Relaxed structures: amorphous Ge33Se59Te8

A learned potential made each cell by melting and quenching, and DFT then relaxed it at 0 K.

A cell of the glass, with its volume free (Ge33Se59Te8), relaxed in r2SCAN+rVV10:
100
Lattice="14.5885 0 0 0 14.5885 0 0 0 14.5885" pbc="T T T"
Se 13 4.86 0.183
Se 2.199 4.781 0.436
Ge 3.496 12.85 0.448
Ge 3.474 9.2 0.582
Se 5.852 13.163 0.59
Ge 6.64 0.863 0.663
Ge 11.092 11.223 1.161
Se 12.618 9.364 1.378
Se 14.268 1.702 1.509
Ge 0.431 10.821 1.583
Se 1.574 8.578 1.796
Se 12.224 13.23 1.769
Ge 1.618 2.996 1.938
Ge 6.774 3.737 1.861
Se 5.37 9.644 1.947
Se 8.947 10.905 2.028
Ge 9.251 4.231 2.065
Se 3.453 1.577 2.44
Te 10.007 6.719 2.455
Se 2.582 12.456 2.619
Se 7.018 1.564 2.891
Se 5.143 5.061 2.983
Ge 10.566 2.437 3.457
Ge 4.496 11.235 3.486
Ge 12.718 9.3 3.798
Te 6.309 13.022 3.855
Ge 3.809 3.343 4.012
Se 12.495 3.78 4.022
Se 1.546 4.07 4.09
Ge 12.773 12.886 4.063
Se 13.787 7.227 4.186
Se 14.38 10.991 4.216
Ge 11.747 5.982 4.26
Te 14.184 0.36 4.697
Se 8.633 3.6 4.685
Se 7.586 7.448 4.819
Se 10.704 9.706 4.76
Se 3.87 10.164 5.485
Te 10.638 12.458 5.545
Ge 8.794 5.667 5.863
Se 4.841 2.551 5.985
Se 3.987 6.75 6.169
Se 2.805 13.74 6.208
Se 6.611 12.686 6.37
Se 10.962 6.281 6.493
Ge 6.243 7.111 6.738
Ge 4.374 12.072 6.851
Se 10.252 0.035 7.189
Se 13.777 14.547 7.171
Te 0.79 5.466 7.594
Se 7.365 5.235 7.697
Ge 3.56 2.821 8
Se 6.751 9.037 8.032
Ge 1.221 13.546 7.965
Se 1.192 3.008 8.215
Ge 3.135 6.31 8.333
Se 11.584 11.158 8.599
Se 0.839 11.259 8.563
Te 7.335 1.471 8.781
Ge 11.082 13.467 9.053
Se 4.264 11.696 9.191
Se 4.369 4.613 9.358
Ge 7.213 13.323 9.374
Te 4.345 0.881 9.53
Se 12.331 7.819 9.458
Ge 5.025 9.459 9.554
Se 3.054 8.158 9.843
Se 1.774 0.229 9.871
Ge 13.549 11.688 9.905
Se 13.087 14.028 10.264
Se 8.754 6.77 10.642
Se 9.355 13.128 10.771
Se 8.361 2.358 10.943
Se 11.975 4.361 10.941
Ge 11.33 9.565 11.122
Se 6.608 6.104 11.328
Ge 12.858 6.529 11.292
Se 6.126 10.051 11.622
Se 6.194 13.7 11.618
Se 13.606 10.431 11.87
Se 0.55 6.531 12.004
Ge 8.179 0.274 12.07
Se 0.63 2.688 12.228
Ge 6.154 7.974 12.728
Ge 9.519 6.701 12.878
Se 11.681 7.675 13.123
Ge 11.627 3.772 13.203
Te 0.396 13.489 13.268
Se 11.72 1.408 13.39
Ge 0.411 4.683 13.5
Se 10.562 11.455 13.482
Se 3.031 10.989 13.643
Ge 14.08 1.283 13.746
Se 9.368 4.424 13.729
Se 2.629 0.074 13.83
Se 4.17 7.313 13.861
Se 5.884 2.888 14.32
Se 8.046 8.031 14.258
Ge 8.25 10.998 14.264
Se 8.797 0.3 14.378

A cell of the glass, with its volume free (Ge33Se59Te8), relaxed in r2SCAN+rVV10:
100
Lattice="14.4808 0 0 0 14.4808 0 0 0 14.4808" pbc="T T T"
Ge 8.494 6.631 0.155
Se 2.685 9.048 0.382
Se 8.678 9.013 0.521
Se 12.54 2.818 0.606
Se 4.044 4.782 0.648
Se 7.488 3.199 0.684
Se 13.399 8.643 0.78
Ge 4.894 7.031 1.232
Ge 0.186 2.126 1.345
Se 2.75 13.165 1.282
Ge 12.853 13.487 1.313
Se 10.718 0.081 1.531
Ge 6.194 1.48 1.754
Se 14.382 7.021 2.158
Se 7.535 6.161 2.327
Se 8.281 11.974 2.348
Se 12.264 11.469 2.445
Ge 1.924 8.244 2.528
Se 0.092 0.058 2.563
Ge 8.094 8.482 2.76
Ge 12.515 3.747 2.854
Se 0.508 3.787 3.005
Se 11.264 5.619 2.994
Se 4.212 1.938 3.056
Ge 10.395 12.788 3.105
Se 1.499 10.442 3.344
Se 3.551 6.825 3.391
Se 7.59 0.869 3.71
Se 6.135 9.295 3.821
Se 4.77 12.651 3.791
Se 9.998 9.02 4.116
Ge 6.852 11.542 4.198
Se 11.866 1.948 4.377
Ge 5.36 0.396 4.489
Se 10.759 13.18 5.388
Se 8.881 5.684 5.458
Ge 1.894 10.629 5.649
Se 1.936 13.01 5.753
Se 14.084 13.14 5.919
Ge 8.558 14.152 5.902
Se 0.999 2.421 6.024
Ge 3.912 4.426 6.055
Ge 9.257 7.936 6.071
Ge 13.086 2.538 6.29
Se 6.634 3.206 6.265
Se 1.563 6.102 6.392
Se 3.828 9.459 6.377
Se 7.482 11.971 6.405
Se 4.825 0.217 6.844
Se 12.427 4.775 6.765
Se 5.123 6.455 6.752
Ge 7.174 5.38 7.07
Se 0.349 9.672 7.209
Se 7.425 8.779 7.4
Ge 2.183 8.189 7.504
Se 10.815 7.973 7.865
Ge 14.318 5.438 8.005
Se 8.781 0.955 8.064
Se 12.277 1.158 8.117
Ge 5.624 2.108 8.106
Ge 13.854 13.886 8.178
Ge 1.596 2.35 8.325
Se 3.658 3.591 8.541
Ge 8.738 7.679 9.054
Se 9.354 11.685 9.139
Se 8.013 5.416 9.296
Se 13.585 7.308 9.257
Te 1.591 0.017 9.419
Se 13.236 11.946 9.515
Se 3.002 7.534 9.637
Se 0.328 3.839 9.69
Ge 8.577 13.926 9.8
Te 5.681 10.674 9.894
Ge 6.616 2.033 10.52
Ge 11.245 12.135 10.742
Se 6.416 14.062 10.742
Ge 0.916 7.548 10.769
Te 11.166 3.317 10.992
Ge 8.012 10.784 11.082
Se 8.898 8.556 11.228
Se 10.218 14.133 11.629
Te 11.096 5.925 11.825
Se 0.427 9.649 11.77
Se 4.888 3 11.912
Te 8.741 2.656 12.016
Te 4.631 9.565 12.201
Se 3.191 13.432 12.22
Se 11.172 10.858 12.7
Te 1.028 5.961 12.784
Se 6.917 6.189 12.897
Ge 9.054 12.173 13.157
Te 13.784 13.122 13.394
Ge 5.854 4.227 13.747
Ge 0.696 8.348 13.74
Ge 1.65 14.142 13.903
Se 5.789 10.947 13.989
Se 1.77 2.043 14.071
Ge 4.493 12.962 14.174
Se 6.233 0.103 14.303
Se 10.705 5.719 14.387

A cell of the glass, with its volume free (Ge33Se59Te8), relaxed in r2SCAN+rVV10:
100
Lattice="14.5705 0 0 0 14.5705 0 0 0 14.5705" pbc="T T T"
Se 10.833 12.295 0.017
Se 8.246 4.793 0.202
Se 1.001 3.415 0.273
Te 3.47 6.618 0.336
Ge 7.844 7.099 0.256
Se 14.554 11.181 0.419
Se 13.868 0.52 0.457
Ge 5.478 10.075 0.629
Ge 4.41 13.54 1.638
Se 11.713 3.847 1.75
Se 6.628 8.376 1.982
Se 5.876 0.759 2.23
Ge 9.586 4.515 2.222
Ge 10.508 12.965 2.305
Se 9.751 0.586 2.525
Se 12.429 8.87 2.484
Se 4.873 11.372 2.517
Ge 13.642 10.941 2.597
Se 2.301 13.798 2.557
Ge 12.056 1.567 2.844
Ge 4.311 7.424 2.776
Se 5.31 5.131 3.101
Te 8.613 11.392 3.157
Se 9.191 6.652 3.305
Ge 2.326 1.532 3.38
Se 12.609 12.893 3.434
Se 8.367 3.173 3.769
Se 0.221 3.749 3.926
Se 0.929 10.947 4.129
Ge 7.416 5.304 4.185
Se 0.918 7.606 4.523
Ge 13.155 8.101 4.61
Te 7.346 13.281 4.759
Se 0.96 0.441 5.047
Se 11.727 1.763 5.286
Te 4.681 3.031 5.299
Ge 0.131 5.558 5.44
Se 12.338 6.075 5.501
Ge 14.006 2.194 5.595
Se 12.336 9.783 6.111
Se 3.831 11.818 6.12
Se 6.984 9.402 6.249
Ge 14.261 11.083 6.171
Se 7.432 5.864 6.454
Ge 6.246 11.664 6.481
Ge 5.325 4.901 7.024
Te 4.299 0.867 7.063
Se 3.896 6.834 7.121
Se 10.182 12.458 7.237
Se 13.922 13.085 7.256
Se 1.326 4.958 7.37
Se 1.183 9.49 7.542
Se 8.323 1.236 7.667
Se 10.408 4.31 7.769
Ge 5.587 8.353 7.876
Se 10.221 7.9 8.045
Te 14.215 3.069 8.052
Ge 3.015 10.999 8.167
Ge 8.612 13.486 8.575
Ge 6.057 1.716 8.7
Se 6.452 12.545 8.687
Se 12.111 1.066 8.944
Ge 11.972 12.997 8.943
Ge 10.14 2.324 9.004
Se 5.692 3.972 9.202
Ge 11.034 6.023 9.296
Se 4.521 9.773 9.45
Se 6.643 7.066 9.558
Se 12.684 10.018 9.56
Se 13.378 6.138 9.656
Ge 0.489 10.156 9.806
Ge 8.793 7.968 9.912
Se 1.843 12.133 9.936
Se 5.841 0.629 10.802
Se 8.686 10.163 10.76
Se 9.396 13.597 10.831
Se 9.094 2.92 11.044
Se 9.802 6.325 11.302
Se 1.176 8.449 11.291
Ge 8.083 0.862 11.596
Se 1.787 4.788 11.624
Ge 13.54 7.52 11.593
Se 12.14 9.437 11.762
Se 13.434 13.313 11.945
Se 1.959 0.924 11.999
Se 12.986 2.778 11.993
Ge 14.254 0.869 12.711
Se 6.597 7.52 12.849
Ge 8.007 9.443 12.904
Ge 2.527 2.988 13.028
Ge 14.43 4.385 12.979
Se 13.295 6.363 13.64
Te 4.973 3.466 13.726
Se 6.905 11.339 13.756
Se 4.499 13.767 13.836
Se 8.14 0.798 13.945
Te 3.253 9.226 14.15
Ge 13.109 12.951 14.3
Ge 5.82 1.083 14.438
Se 9.655 8.617 14.453

A cell of the glass, with its volume free (Ge33Se59Te8), relaxed in r2SCAN+rVV10:
100
Lattice="14.74 0 0 0 14.74 0 0 0 14.74" pbc="T T T"
Se 5.836 9.981 0.043
Ge 12.439 10.077 0.344
Se 3.721 6.332 0.364
Se 6.63 13.34 0.447
Se 13.679 8.015 0.47
Se 10.919 13.718 0.491
Se 14.162 11.741 0.655
Ge 6.261 0.886 0.885
Te 1.447 3.794 1.613
Se 2.492 9.741 1.576
Se 4.166 0.775 1.919
Se 8.058 1.866 2.022
Ge 4.778 9.871 2.142
Se 10.974 10.076 2.234
Ge 10.879 12.471 2.419
Ge 4.214 6.404 2.695
Ge 3.485 2.844 2.871
Ge 14.339 11.663 3.006
Se 5.161 11.924 3.277
Se 5.226 4.358 3.429
Se 5.767 8.055 3.358
Se 8.698 12.595 3.363
Se 13.075 2.449 3.617
Se 1.373 13.156 3.574
Ge 8.337 0.174 3.673
Ge 1.783 8.911 3.653
Se 14.213 9.406 3.831
Te 11.771 6.493 3.903
Se 2.174 6.61 3.944
Ge 0.523 3.227 4.003
Se 12.626 13.097 3.965
Ge 3.162 11.97 4.578
Se 8.479 4.752 4.725
Se 10.21 1.062 4.805
Se 2.367 1.941 4.782
Se 6.346 0.111 4.979
Ge 12.592 4.349 5.024
Se 2.913 9.842 5.531
Se 0.081 4.683 5.822
Ge 9.354 2.996 5.929
Ge 10.071 6.283 6.022
Se 8.689 8.465 6.097
Te 11.897 10.932 6.171
Se 3.448 13.541 6.382
Se 6.489 10.76 6.544
Se 9.578 13.358 6.908
Ge 7.672 0.074 6.951
Se 11.414 3.538 6.983
Se 4.057 4.284 7.394
Ge 4.923 12.185 7.611
Se 7.835 2.314 7.678
Se 13.5 14.659 7.717
Se 12.118 8.915 7.768
Te 6.293 5.314 7.935
Se 0.474 11.1 7.883
Ge 8.119 11.811 7.959
Ge 13.172 12.324 7.981
Ge 9.781 8.685 8.157
Te 5.497 7.815 8.718
Se 6.585 13.594 8.82
Se 13.113 5.076 9.327
Se 1.753 6.974 9.296
Se 3.855 10.876 9.303
Se 1.946 14.426 9.49
Ge 3.531 3.611 9.609
Se 9.569 6.77 9.573
Se 8.905 10.373 9.62
Ge 1.761 11.972 9.623
Se 10.36 1.149 9.722
Se 1.223 3.133 9.799
Ge 12.297 14.663 9.809
Se 5.005 1.698 9.926
Se 12.151 12.301 10.107
Ge 0.464 5.334 10.446
Ge 11.739 6.644 10.533
Ge 3.799 7.009 10.517
Te 13.26 8.706 10.908
Se 8.668 3.903 11.041
Ge 3.736 0.192 11.183
Se 4.345 4.894 11.423
Ge 10.986 2.877 11.486
Se 13.505 0.841 11.695
Ge 0.727 14.331 11.662
Se 4.979 13.036 11.777
Se 0.951 11.936 11.865
Te 8.983 13.186 11.938
Se 3.63 8.634 12.242
Se 0.508 5.577 12.807
Se 11.378 5.983 12.778
Te 7.367 6.835 12.943
Ge 6.832 14.05 12.931
Se 2.293 0.832 12.956
Ge 13.447 7.17 13.019
Ge 8.366 3.271 13.233
Se 11.221 10.516 13.159
Se 6.209 1.717 13.332
Se 10.191 2.019 13.782
Ge 5.15 7.84 13.917
Ge 9.416 11.878 14.332
Se 7.694 5.042 14.706

A cell of the glass, with its volume free (Ge33Se59Te8), relaxed in r2SCAN+rVV10:
100
Lattice="14.4959 0 0 0 14.4959 0 0 0 14.4959" pbc="T T T"
Se 5.663 11.323 0.019
Se 0.029 0.31 0.146
Se 12.978 11.189 0.091
Se 0.988 4.153 0.318
Se 3.728 1.324 0.572
Ge 7.513 12.263 1.045
Se 7.182 0.09 1.28
Te 0.331 8.007 1.429
Se 10.181 8.683 1.409
Te 2.9 11.98 1.495
Ge 0.303 2.22 1.566
Se 8.347 5.132 1.754
Te 6.166 8.787 1.83
Te 12.419 3.162 2.082
Ge 13.872 10.342 2.153
Te 2.849 8.074 2.693
Se 0.801 12.025 3.001
Ge 7.104 6.664 3.109
Se 8.229 11.146 3.056
Se 1.941 1.85 3.271
Se 11.752 13.19 3.327
Se 5.581 2.286 3.4
Ge 6.619 0.162 3.575
Se 12.586 9.505 3.979
Ge 9.548 12.757 4.156
Se 5.194 12.914 4.166
Se 5.416 5.594 4.427
Se 13.998 4.549 4.65
Se 8.578 7.716 4.692
Se 8.678 0.376 4.758
Se 9.007 3.791 4.837
Ge 6.628 3.635 4.983
Se 2.171 7.17 4.951
Ge 12.219 11.601 5.02
Ge 0.722 2.622 5.145
Ge 5.557 9.247 5.28
Se 3.449 10.685 5.379
Se 13.373 1.056 5.458
Ge 12.066 3.532 5.972
Ge 9.07 5.826 6.03
Se 2.375 14.092 6.044
Se 10.132 11.508 6.115
Se 11.371 6.359 6.348
Se 14.061 11.754 6.507
Ge 4.833 12.432 6.632
Ge 2.324 8.935 6.793
Ge 0.107 14.015 6.807
Se 6.876 10.661 6.945
Se 6.105 2.525 7.003
Se 2.145 3.214 6.994
Te 4.723 7.618 7.368
Ge 2.42 1.039 7.935
Te 9.089 0.801 7.951
Se 7.892 5.959 8.051
Se 14.004 7.317 8.175
Se 12.903 3.457 8.321
Ge 12.249 5.665 8.488
Ge 7.153 3.796 8.732
Ge 5.955 9.419 8.809
Te 11.553 9.977 8.818
Se 11.267 14.323 8.757
Se 0.417 0.315 9.03
Se 4.409 0.551 9.123
Se 1.067 11.003 9.543
Se 8.799 2.569 9.884
Se 4.55 11.034 9.892
Ge 10.699 12.245 9.867
Se 5.302 4.538 10.042
Se 7.551 8.502 10.236
Se 2.7 7.444 10.347
Se 10.876 6.092 10.386
Ge 0.334 7.125 10.353
Ge 13.456 10.513 10.5
Se 8.468 12.333 10.464
Ge 2.707 9.819 10.815
Se 0.065 5.003 11.327
Ge 3.841 0.866 11.405
Se 2.245 2.581 11.567
Se 12.454 12.378 11.568
Ge 12.255 4.974 11.999
Se 13.744 8.551 11.972
Ge 7.867 10.354 11.967
Ge 5.935 3.704 12.166
Se 2.849 13.372 12.215
Se 6.015 1.332 12.27
Se 10.328 9.281 12.33
Se 12.226 2.608 12.451
Se 8.19 4.368 12.556
Se 2.555 10.099 13.167
Ge 1.492 7.907 13.335
Ge 2.837 3.129 13.805
Se 4.543 4.771 13.776
Ge 10.081 7.413 13.89
Se 6.279 7.755 13.933
Ge 7.999 6.135 14.133
Se 12.05 6.1 14.08
Se 9.558 12.498 14.291
Ge 10.723 10.469 14.439
Se 11.161 2.215 14.492
Ge 2.286 14.043 14.457

A cell of the glass, with its volume free (Ge33Se59Te8), relaxed in r2SCAN+rVV10:
100
Lattice="14.6781 0 0 0 14.6781 0 0 0 14.6781" pbc="T T T"
Se 11.04 1.787 0.016
Ge 2.644 0.586 0.198
Se 13.706 4.982 0.649
Ge 13.423 7.3 0.675
Se 1.388 2.58 0.791
Se 4.439 5.268 1.181
Se 0.405 11.112 1.373
Ge 9.616 12.275 1.574
Se 11.821 11.494 1.999
Se 2.957 14.043 2.182
Se 13.871 0.22 2.303
Se 7.61 11.236 2.273
Ge 0.821 12.98 2.569
Se 9.807 14.398 2.669
Te 13.524 8.313 3.055
Ge 11.998 13.587 3.124
Se 8.443 3.521 3.368
Se 12.293 4.051 3.395
Ge 3.827 4.788 3.395
Se 1.569 5.449 3.495
Se 2.592 9.141 3.672
Se 3.765 2.441 3.788
Se 5.437 6.259 4.317
Ge 12.54 6.254 4.309
Te 3.301 11.459 4.561
Ge 10.336 4.151 4.714
Se 6.266 9.578 4.829
Ge 4.308 8.232 5.021
Se 1.049 12.55 4.952
Se 6.606 0.41 5.177
Ge 7.972 2.336 5.33
Se 10.373 6.436 5.308
Se 11.459 10.088 5.642
Te 12.563 14.009 5.608
Ge 1.081 4.703 5.689
Ge 4.898 1.954 5.791
Se 0.31 2.466 5.889
Se 14.228 6.471 6.165
Se 9.968 2.576 6.534
Se 6.31 3.795 6.564
Se 8.928 13.076 6.609
Ge 11.097 12.169 6.728
Se 3.024 5.097 7.026
Ge 5.818 9.98 7.111
Se 4.022 8.474 7.411
Se 3.585 1.107 7.548
Se 0.129 9.842 7.525
Se 5.477 12.29 7.61
Ge 12.458 9.598 7.759
Ge 14.159 2.634 8.122
Se 12.346 4.093 8.329
Se 7.85 9.617 8.299
Ge 7.721 11.989 8.357
Ge 3.09 3.234 8.516
Se 11.68 7.575 8.567
Se 13.528 0.414 8.729
Ge 13.73 6.172 8.723
Se 7.766 1.11 8.85
Se 11.644 11.533 8.944
Ge 6.742 3.243 8.953
Se 8.355 4.946 9.391
Te 2.541 11.725 9.556
Se 1.114 3.246 9.78
Ge 0.697 9.944 9.829
Se 4.753 3.684 10.174
Se 5.39 7.459 10.495
Se 1.59 7.873 10.628
Se 8.229 12.574 10.598
Se 10.894 2.645 10.827
Ge 7.105 14.654 10.844
Ge 12.706 1.06 10.874
Se 4.778 14.607 11.033
Ge 7.425 6.378 11.071
Se 4.191 10.791 11.239
Te 9.294 8.19 11.271
Se 13.579 10.16 11.398
Se 13.004 6.171 11.72
Se 11.423 13.93 11.826
Ge 14.451 8.067 12.156
Te 2.629 5.126 12.511
Ge 4.191 12.79 12.528
Ge 10.15 1.191 12.553
Te 14.399 1.763 12.708
Ge 4.74 6.681 12.658
Ge 10.913 6.898 12.815
Te 1.802 13.844 12.829
Se 7.833 1.001 12.865
Se 6.706 5.372 13.102
Ge 12.237 3.912 13.487
Se 6.8 9.171 13.521
Se 9.983 5.034 13.829
Se 9.283 12.049 13.887
Se 4.565 8.529 14.176
Se 4.674 1.73 14.343
Se 0.701 8.197 14.308
Ge 12.899 14.667 14.259
Se 11.604 8.52 14.394
Ge 3.308 3.653 14.559
Ge 7.153 11.247 14.605
Se 5.293 12.689 14.629
